Relaxed structures from a DFT study of the reaction SiCl3CH3(g) → SiCl2CH3* + Cl* (dissociative adsorption; SiCl2CH3 goes to the C atom and Cl to the Si atom) at an atom of a step's edge and a top atom bonded to it (bare Si and bare C) on otherwise H-covered 4H-SiC(000-1) with bilayer steps

They can include metastable forms and reference structures, such as a clean host or a free molecule. Learned potentials proposed many of the starting structures, and made any amorphous part.

A slab (C81Cl3H73Si81), relaxed in r2SCAN+rVV10 with the first 96 atoms held:
238
Lattice="12.2996 0 0 0 21.3035 0 0 0 25" pbc="T T F"
H 0 0 6
H 3.075 0 6
H 6.15 0 6
H 9.225 0 6
H 1.537 2.663 6
H 4.612 2.663 6
H 7.687 2.663 6
H 10.762 2.663 6
H 0 5.326 6
H 3.075 5.326 6
H 6.15 5.326 6
H 9.225 5.326 6
H 1.537 7.989 6
H 4.612 7.989 6
H 7.687 7.989 6
H 10.762 7.989 6
H 0 10.652 6
H 3.075 10.652 6
H 6.15 10.652 6
H 9.225 10.652 6
H 1.537 13.315 6
H 4.612 13.315 6
H 7.687 13.315 6
H 10.762 13.315 6
H 0 15.978 6
H 3.075 15.978 6
H 6.15 15.978 6
H 9.225 15.978 6
H 1.537 18.641 6
H 4.612 18.641 6
H 7.687 18.641 6
H 10.762 18.641 6
Si 0 0 7.49
Si 3.075 0 7.49
Si 6.15 0 7.49
Si 9.225 0 7.49
Si 1.537 2.663 7.49
Si 4.612 2.663 7.49
Si 7.687 2.663 7.49
Si 10.762 2.663 7.49
Si 0 5.326 7.49
Si 3.075 5.326 7.49
Si 6.15 5.326 7.49
Si 9.225 5.326 7.49
Si 1.537 7.989 7.49
Si 4.612 7.989 7.49
Si 7.687 7.989 7.49
Si 10.762 7.989 7.49
Si 0 10.652 7.49
Si 3.075 10.652 7.49
Si 6.15 10.652 7.49
Si 9.225 10.652 7.49
Si 1.537 13.315 7.49
Si 4.612 13.315 7.49
Si 7.687 13.315 7.49
Si 10.762 13.315 7.49
Si 0 15.978 7.49
Si 3.075 15.978 7.49
Si 6.15 15.978 7.49
Si 9.225 15.978 7.49
Si 1.537 18.641 7.49
Si 4.612 18.641 7.49
Si 7.687 18.641 7.49
Si 10.762 18.641 7.49
C 0 1.775 8.117
C 3.075 1.775 8.117
C 6.15 1.775 8.117
C 9.225 1.775 8.117
C 1.537 4.438 8.117
C 4.612 4.438 8.117
C 7.687 4.438 8.117
C 10.762 4.438 8.117
C 0 7.101 8.117
C 3.075 7.101 8.117
C 6.15 7.101 8.117
C 9.225 7.101 8.117
C 1.537 9.764 8.117
C 4.612 9.764 8.117
C 7.687 9.764 8.117
C 10.762 9.764 8.117
C 0 12.427 8.117
C 3.075 12.427 8.117
C 6.15 12.427 8.117
C 9.225 12.427 8.117
C 1.537 15.09 8.117
C 4.612 15.09 8.117
C 7.687 15.09 8.117
C 10.762 15.09 8.117
C 0 17.753 8.117
C 3.075 17.753 8.117
C 6.15 17.753 8.117
C 9.225 17.753 8.117
C 1.537 20.416 8.117
C 4.612 20.416 8.117
C 7.687 20.416 8.117
C 10.762 20.416 8.117
Si 0.001 1.778 10.003
Si 3.075 1.779 10.002
Si 6.149 1.779 10.003
Si 9.225 1.778 10.002
Si 1.538 4.441 9.999
Si 4.611 4.441 10
Si 7.688 4.437 9.998
Si 10.763 4.439 9.999
Si 0.002 7.102 10.001
Si 3.071 7.108 10
Si 6.15 7.093 10
Si 9.229 7.1 9.997
Si 1.536 9.76 9.999
Si 4.587 9.771 10.003
Si 7.706 9.763 9.991
Si 10.769 9.761 9.999
Si 0.003 12.422 9.999
Si 3.078 12.422 10.003
Si 6.139 12.423 10.001
Si 9.228 12.424 9.997
Si 1.539 15.088 10.009
Si 4.612 15.088 10.009
Si 7.686 15.088 10.008
Si 10.764 15.089 10.008
Si 0.001 17.746 10.015
Si 3.075 17.746 10.015
Si 6.15 17.746 10.015
Si 9.225 17.746 10.014
Si 1.538 20.422 9.986
Si 4.613 20.422 9.986
Si 7.687 20.422 9.986
Si 10.762 20.422 9.986
C 1.538 0.889 10.591
C 4.612 0.889 10.591
C 7.687 0.889 10.591
C 10.762 0.889 10.591
C 0 3.554 10.592
C 3.075 3.554 10.59
C 6.149 3.556 10.593
C 9.225 3.554 10.592
C 1.538 6.214 10.584
C 4.612 6.22 10.585
C 7.69 6.216 10.58
C 10.763 6.214 10.583
C -0.001 8.872 10.632
C 3.063 8.872 10.62
C 6.157 8.869 10.629
C 9.229 8.872 10.63
C 1.537 11.532 10.629
C 4.609 11.542 10.643
C 7.688 11.533 10.629
C 10.763 11.532 10.629
C 0 14.194 10.628
C 3.075 14.195 10.63
C 6.151 14.195 10.629
C 9.225 14.194 10.629
C 0 19.537 10.568
C 3.075 19.536 10.568
C 6.15 19.536 10.568
C 9.225 19.537 10.568
C 1.537 16.866 10.664
C 4.613 16.866 10.664
C 7.688 16.865 10.664
C 10.762 16.866 10.664
H 1.539 0.883 11.692
H 4.612 0.884 11.693
H 7.687 0.884 11.692
H 10.762 0.883 11.692
H 0.001 3.558 11.693
H 3.077 3.556 11.691
H 6.148 3.561 11.695
H 9.224 3.557 11.693
H 1.543 6.201 11.684
H 4.605 6.203 11.685
H 7.702 6.196 11.678
H 10.764 6.198 11.682
H 0 19.584 11.662
H 3.075 19.584 11.661
H 6.15 19.584 11.662
H 9.225 19.584 11.662
Si 6.087 9.176 12.437
Si 0.009 8.865 12.513
Si 3.108 8.893 12.517
Si 9.232 8.861 12.505
Si 1.54 11.51 12.521
Si 7.694 11.542 12.514
Si 10.769 11.512 12.519
Si 0.002 14.17 12.517
Si 3.078 14.164 12.518
Si 6.148 14.169 12.517
Si 9.227 14.175 12.516
Si 4.607 11.478 12.572
Si 1.539 16.838 12.565
Si 4.613 16.838 12.565
Si 7.687 16.84 12.565
Si 10.763 16.841 12.565
H 3.072 7.477 13.003
H 9.224 7.462 13.034
H 12.298 7.461 13.036
C 1.542 9.733 13.116
C 7.688 9.724 13.122
C 10.762 9.731 13.12
C 0.001 12.394 13.116
C 3.071 12.392 13.126
C 6.155 12.395 13.122
C 9.234 12.395 13.12
C 1.54 15.044 13.115
C 4.613 15.045 13.116
C 7.687 15.046 13.115
C 10.764 15.047 13.115
C 4.6 9.722 13.159
C 0.002 17.596 13.314
C 3.076 17.596 13.314
C 6.15 17.597 13.314
C 9.225 17.598 13.313
H 0.003 18.687 13.299
H 3.076 18.686 13.299
H 6.149 18.688 13.299
H 9.225 18.688 13.3
Cl 6.413 6.386 14.055
H 1.557 9.74 14.215
H 10.763 9.733 14.219
H 7.633 9.752 14.217
H 0.003 12.401 14.217
H 3.058 12.394 14.226
H 6.169 12.403 14.222
H 9.228 12.403 14.22
H 1.539 15.033 14.216
H 4.613 15.033 14.217
H 7.688 15.035 14.216
H 10.764 15.036 14.216
Cl 3.497 4.843 14.345
H 0.001 17.298 14.371
H 3.075 17.297 14.371
H 6.15 17.299 14.371
H 9.225 17.299 14.371
H 4.053 8.267 15.23
Si 4.864 5.976 15.352
C 4.171 7.528 16.03
H 3.211 7.337 16.512
Cl 5.648 4.803 16.831
H 4.864 7.935 16.769

A slab (C81Cl3H73Si81), relaxed in r2SCAN+rVV10 with the first 96 atoms held:
238
Lattice="12.2996 0 0 0 21.3035 0 0 0 25" pbc="T T F"
H 0 0 6
H 3.075 0 6
H 6.15 0 6
H 9.225 0 6
H 1.537 2.663 6
H 4.612 2.663 6
H 7.687 2.663 6
H 10.762 2.663 6
H 0 5.326 6
H 3.075 5.326 6
H 6.15 5.326 6
H 9.225 5.326 6
H 1.537 7.989 6
H 4.612 7.989 6
H 7.687 7.989 6
H 10.762 7.989 6
H 0 10.652 6
H 3.075 10.652 6
H 6.15 10.652 6
H 9.225 10.652 6
H 1.537 13.315 6
H 4.612 13.315 6
H 7.687 13.315 6
H 10.762 13.315 6
H 0 15.978 6
H 3.075 15.978 6
H 6.15 15.978 6
H 9.225 15.978 6
H 1.537 18.641 6
H 4.612 18.641 6
H 7.687 18.641 6
H 10.762 18.641 6
Si 0 0 7.49
Si 3.075 0 7.49
Si 6.15 0 7.49
Si 9.225 0 7.49
Si 1.537 2.663 7.49
Si 4.612 2.663 7.49
Si 7.687 2.663 7.49
Si 10.762 2.663 7.49
Si 0 5.326 7.49
Si 3.075 5.326 7.49
Si 6.15 5.326 7.49
Si 9.225 5.326 7.49
Si 1.537 7.989 7.49
Si 4.612 7.989 7.49
Si 7.687 7.989 7.49
Si 10.762 7.989 7.49
Si 0 10.652 7.49
Si 3.075 10.652 7.49
Si 6.15 10.652 7.49
Si 9.225 10.652 7.49
Si 1.537 13.315 7.49
Si 4.612 13.315 7.49
Si 7.687 13.315 7.49
Si 10.762 13.315 7.49
Si 0 15.978 7.49
Si 3.075 15.978 7.49
Si 6.15 15.978 7.49
Si 9.225 15.978 7.49
Si 1.537 18.641 7.49
Si 4.612 18.641 7.49
Si 7.687 18.641 7.49
Si 10.762 18.641 7.49
C 0 1.775 8.117
C 3.075 1.775 8.117
C 6.15 1.775 8.117
C 9.225 1.775 8.117
C 1.537 4.438 8.117
C 4.612 4.438 8.117
C 7.687 4.438 8.117
C 10.762 4.438 8.117
C 0 7.101 8.117
C 3.075 7.101 8.117
C 6.15 7.101 8.117
C 9.225 7.101 8.117
C 1.537 9.764 8.117
C 4.612 9.764 8.117
C 7.687 9.764 8.117
C 10.762 9.764 8.117
C 0 12.427 8.117
C 3.075 12.427 8.117
C 6.15 12.427 8.117
C 9.225 12.427 8.117
C 1.537 15.09 8.117
C 4.612 15.09 8.117
C 7.687 15.09 8.117
C 10.762 15.09 8.117
C 0 17.753 8.117
C 3.075 17.753 8.117
C 6.15 17.753 8.117
C 9.225 17.753 8.117
C 1.537 20.416 8.117
C 4.612 20.416 8.117
C 7.687 20.416 8.117
C 10.762 20.416 8.117
Si 0 1.778 10.002
Si 3.075 1.779 10.002
Si 6.15 1.779 10.003
Si 9.225 1.778 10.002
Si 1.537 4.441 9.999
Si 4.611 4.441 9.999
Si 7.688 4.438 9.999
Si 10.763 4.44 9.998
Si 0.001 7.103 10
Si 3.07 7.109 9.999
Si 6.15 7.094 10
Si 9.228 7.101 9.997
Si 1.537 9.759 10
Si 4.588 9.771 10.004
Si 7.706 9.763 9.992
Si 10.768 9.761 10
Si 0.004 12.421 9.999
Si 3.078 12.422 10.002
Si 6.139 12.423 10
Si 9.228 12.424 9.997
Si 1.539 15.088 10.009
Si 4.612 15.088 10.009
Si 7.686 15.088 10.008
Si 10.764 15.088 10.008
Si 0.001 17.746 10.014
Si 3.075 17.746 10.015
Si 6.15 17.746 10.014
Si 9.225 17.746 10.014
Si 1.538 20.422 9.986
Si 4.612 20.422 9.986
Si 7.687 20.422 9.986
Si 10.762 20.421 9.986
C 1.538 0.889 10.591
C 4.612 0.889 10.591
C 7.687 0.889 10.591
C 10.762 0.888 10.591
C 0 3.554 10.591
C 3.075 3.555 10.592
C 6.149 3.555 10.592
C 9.225 3.554 10.592
C 1.537 6.214 10.582
C 4.611 6.22 10.582
C 7.689 6.216 10.583
C 10.762 6.215 10.582
C -0.001 8.872 10.632
C 3.064 8.871 10.623
C 6.158 8.869 10.629
C 9.229 8.871 10.63
C 1.538 11.532 10.63
C 4.609 11.543 10.642
C 7.688 11.534 10.627
C 10.763 11.532 10.63
C 0 14.194 10.629
C 3.075 14.195 10.63
C 6.15 14.195 10.628
C 9.225 14.194 10.629
C 0 19.536 10.567
C 3.075 19.536 10.567
C 6.15 19.536 10.567
C 9.225 19.536 10.567
C 1.538 16.866 10.664
C 4.613 16.866 10.664
C 7.688 16.866 10.664
C 10.762 16.866 10.664
H 1.538 0.883 11.692
H 4.612 0.883 11.692
H 7.687 0.883 11.692
H 10.762 0.883 11.692
H 0 3.558 11.693
H 3.075 3.559 11.693
H 6.15 3.558 11.694
H 9.225 3.557 11.693
H 1.539 6.204 11.682
H 4.596 6.208 11.682
H 7.704 6.201 11.683
H 10.763 6.199 11.682
H 0 19.583 11.661
H 3.075 19.583 11.661
H 6.15 19.583 11.661
H 9.225 19.583 11.661
Si 6.09 9.176 12.437
Si 0.009 8.865 12.514
Si 3.11 8.888 12.523
Si 9.231 8.86 12.507
Si 1.541 11.509 12.522
Si 7.695 11.542 12.512
Si 10.769 11.512 12.52
Si 0.003 14.169 12.517
Si 3.078 14.164 12.518
Si 6.148 14.169 12.517
Si 9.227 14.175 12.516
Si 4.608 11.479 12.57
Si 1.539 16.838 12.565
Si 4.613 16.838 12.565
Si 7.688 16.84 12.565
Si 10.764 16.841 12.565
H -0.001 7.461 13.036
H 3.074 7.47 13.011
H 9.222 7.462 13.036
C 1.543 9.732 13.118
C 7.689 9.727 13.119
C 10.762 9.73 13.121
C 0.002 12.394 13.117
C 3.071 12.392 13.125
C 6.155 12.395 13.121
C 9.234 12.395 13.119
C 1.54 15.045 13.115
C 4.613 15.046 13.115
C 7.688 15.046 13.114
C 10.765 15.047 13.116
C 4.602 9.725 13.159
C 0.002 17.596 13.314
C 3.076 17.597 13.314
C 6.15 17.597 13.314
C 9.226 17.597 13.314
H 0.003 18.687 13.302
H 3.076 18.687 13.301
H 6.15 18.687 13.301
H 9.225 18.688 13.301
Cl 6.15 6.358 13.982
H 1.554 9.74 14.217
H 10.761 9.732 14.22
H 7.637 9.758 14.213
H 0.003 12.401 14.217
H 3.06 12.395 14.225
H 6.17 12.401 14.221
H 9.227 12.402 14.219
H 1.539 15.033 14.216
H 4.613 15.033 14.216
H 7.687 15.035 14.215
H 10.764 15.036 14.216
H 0.001 17.296 14.371
H 3.076 17.296 14.371
H 6.15 17.297 14.37
H 9.225 17.297 14.37
H 4.165 8.673 15.407
H 3.322 7.13 15.683
Si 5.732 6.922 15.921
C 4.124 7.779 16.04
Cl 7.264 8.116 16.554
Cl 5.773 5.21 17.032
H 3.929 8.058 17.077

A slab (C81Cl3H73Si81), relaxed in r2SCAN+rVV10 with the first 96 atoms held:
238
Lattice="12.2996 0 0 0 21.3035 0 0 0 25" pbc="T T F"
H 0 0 6
H 3.075 0 6
H 6.15 0 6
H 9.225 0 6
H 1.537 2.663 6
H 4.612 2.663 6
H 7.687 2.663 6
H 10.762 2.663 6
H 0 5.326 6
H 3.075 5.326 6
H 6.15 5.326 6
H 9.225 5.326 6
H 1.537 7.989 6
H 4.612 7.989 6
H 7.687 7.989 6
H 10.762 7.989 6
H 0 10.652 6
H 3.075 10.652 6
H 6.15 10.652 6
H 9.225 10.652 6
H 1.537 13.315 6
H 4.612 13.315 6
H 7.687 13.315 6
H 10.762 13.315 6
H 0 15.978 6
H 3.075 15.978 6
H 6.15 15.978 6
H 9.225 15.978 6
H 1.537 18.641 6
H 4.612 18.641 6
H 7.687 18.641 6
H 10.762 18.641 6
Si 0 0 7.49
Si 3.075 0 7.49
Si 6.15 0 7.49
Si 9.225 0 7.49
Si 1.537 2.663 7.49
Si 4.612 2.663 7.49
Si 7.687 2.663 7.49
Si 10.762 2.663 7.49
Si 0 5.326 7.49
Si 3.075 5.326 7.49
Si 6.15 5.326 7.49
Si 9.225 5.326 7.49
Si 1.537 7.989 7.49
Si 4.612 7.989 7.49
Si 7.687 7.989 7.49
Si 10.762 7.989 7.49
Si 0 10.652 7.49
Si 3.075 10.652 7.49
Si 6.15 10.652 7.49
Si 9.225 10.652 7.49
Si 1.537 13.315 7.49
Si 4.612 13.315 7.49
Si 7.687 13.315 7.49
Si 10.762 13.315 7.49
Si 0 15.978 7.49
Si 3.075 15.978 7.49
Si 6.15 15.978 7.49
Si 9.225 15.978 7.49
Si 1.537 18.641 7.49
Si 4.612 18.641 7.49
Si 7.687 18.641 7.49
Si 10.762 18.641 7.49
C 0 1.775 8.117
C 3.075 1.775 8.117
C 6.15 1.775 8.117
C 9.225 1.775 8.117
C 1.537 4.438 8.117
C 4.612 4.438 8.117
C 7.687 4.438 8.117
C 10.762 4.438 8.117
C 0 7.101 8.117
C 3.075 7.101 8.117
C 6.15 7.101 8.117
C 9.225 7.101 8.117
C 1.537 9.764 8.117
C 4.612 9.764 8.117
C 7.687 9.764 8.117
C 10.762 9.764 8.117
C 0 12.427 8.117
C 3.075 12.427 8.117
C 6.15 12.427 8.117
C 9.225 12.427 8.117
C 1.537 15.09 8.117
C 4.612 15.09 8.117
C 7.687 15.09 8.117
C 10.762 15.09 8.117
C 0 17.753 8.117
C 3.075 17.753 8.117
C 6.15 17.753 8.117
C 9.225 17.753 8.117
C 1.537 20.416 8.117
C 4.612 20.416 8.117
C 7.687 20.416 8.117
C 10.762 20.416 8.117
Si 0 1.778 10.003
Si 3.075 1.778 10.002
Si 6.15 1.778 10.003
Si 9.225 1.777 10.002
Si 1.537 4.442 9.999
Si 4.612 4.441 10
Si 7.69 4.436 9.996
Si 10.763 4.44 9.998
Si 0.001 7.103 10.001
Si 3.069 7.11 10
Si 6.151 7.095 9.999
Si 9.23 7.101 9.997
Si 1.537 9.759 10
Si 4.584 9.773 10.003
Si 7.707 9.765 9.989
Si 10.769 9.761 9.999
Si 0.004 12.421 9.999
Si 3.077 12.423 10.003
Si 6.138 12.423 10.001
Si 9.229 12.424 9.997
Si 1.538 15.088 10.009
Si 4.611 15.088 10.009
Si 7.686 15.088 10.008
Si 10.764 15.088 10.008
Si 0.001 17.746 10.015
Si 3.075 17.745 10.015
Si 6.15 17.746 10.015
Si 9.225 17.746 10.015
Si 1.538 20.422 9.986
Si 4.612 20.421 9.986
Si 7.687 20.422 9.987
Si 10.762 20.421 9.986
C 1.538 0.889 10.591
C 4.612 0.889 10.591
C 7.687 0.889 10.591
C 10.762 0.888 10.591
C 0 3.554 10.591
C 3.075 3.555 10.592
C 6.151 3.556 10.593
C 9.226 3.553 10.588
C 1.537 6.214 10.583
C 4.612 6.221 10.585
C 7.69 6.215 10.582
C 10.762 6.214 10.583
C 3.063 8.87 10.625
C 6.158 8.872 10.623
C 9.228 8.872 10.628
C 12.298 8.872 10.632
C 1.537 11.532 10.63
C 4.608 11.543 10.643
C 7.688 11.533 10.629
C 10.763 11.532 10.63
C 0 14.193 10.629
C 3.074 14.195 10.63
C 6.15 14.195 10.629
C 9.225 14.194 10.629
C 0 19.536 10.568
C 3.075 19.536 10.567
C 6.15 19.536 10.568
C 9.225 19.536 10.567
C 1.537 16.866 10.664
C 4.613 16.866 10.664
C 7.688 16.865 10.664
C 10.762 16.865 10.664
H 1.537 0.883 11.692
H 4.613 0.882 11.692
H 7.689 0.886 11.693
H 10.762 0.883 11.692
H -0.001 3.558 11.693
H 3.073 3.558 11.694
H 6.158 3.555 11.695
H 9.224 3.556 11.689
H 1.538 6.203 11.682
H 4.599 6.214 11.685
H 7.716 6.187 11.681
H 10.761 6.196 11.683
H 0 19.583 11.662
H 3.075 19.583 11.661
H 6.15 19.583 11.662
H 9.225 19.583 11.661
Si 6.085 9.199 12.423
Si 0.009 8.863 12.515
Si 3.108 8.887 12.528
Si 9.231 8.861 12.503
Si 1.54 11.508 12.523
Si 7.695 11.544 12.514
Si 10.769 11.51 12.521
Si 0.002 14.168 12.518
Si 3.077 14.164 12.519
Si 6.147 14.169 12.517
Si 9.227 14.175 12.517
Si 4.606 11.48 12.575
Si 1.539 16.837 12.566
Si 4.612 16.838 12.566
Si 7.687 16.84 12.565
Si 10.763 16.841 12.565
H 3.074 7.468 13.014
H 9.214 7.456 13.019
H 12.296 7.459 13.033
C 1.541 9.73 13.117
C 7.687 9.723 13.121
C 10.76 9.727 13.121
C 0.001 12.393 13.117
C 3.069 12.392 13.127
C 6.155 12.395 13.122
C 9.234 12.394 13.121
C 1.539 15.044 13.115
C 4.612 15.045 13.116
C 7.687 15.046 13.114
C 10.764 15.047 13.116
C 4.601 9.723 13.157
C 0.001 17.596 13.314
C 3.075 17.596 13.314
C 6.15 17.596 13.314
C 9.225 17.597 13.314
H 0.003 18.687 13.302
H 3.075 18.686 13.302
H 6.15 18.687 13.303
H 9.225 18.688 13.302
H 6.559 6.737 13.417
H 5.465 5.446 13.943
H 1.554 9.737 14.216
H 10.759 9.727 14.22
H 7.629 9.75 14.216
H 0.003 12.399 14.217
H 3.057 12.393 14.227
H 6.169 12.402 14.222
H 9.228 12.402 14.221
H 1.538 15.032 14.216
H 4.613 15.033 14.216
H 7.687 15.035 14.215
H 10.764 15.036 14.217
C 6.075 6.284 14.289
Cl 8.686 4.476 14.426
H 0.001 17.296 14.371
H 3.075 17.296 14.371
H 6.15 17.296 14.37
H 9.225 17.297 14.37
H 5.431 7.027 14.762
Si 7.39 5.698 15.429
Cl 8.447 7.262 16.2
Cl 6.592 4.636 16.977
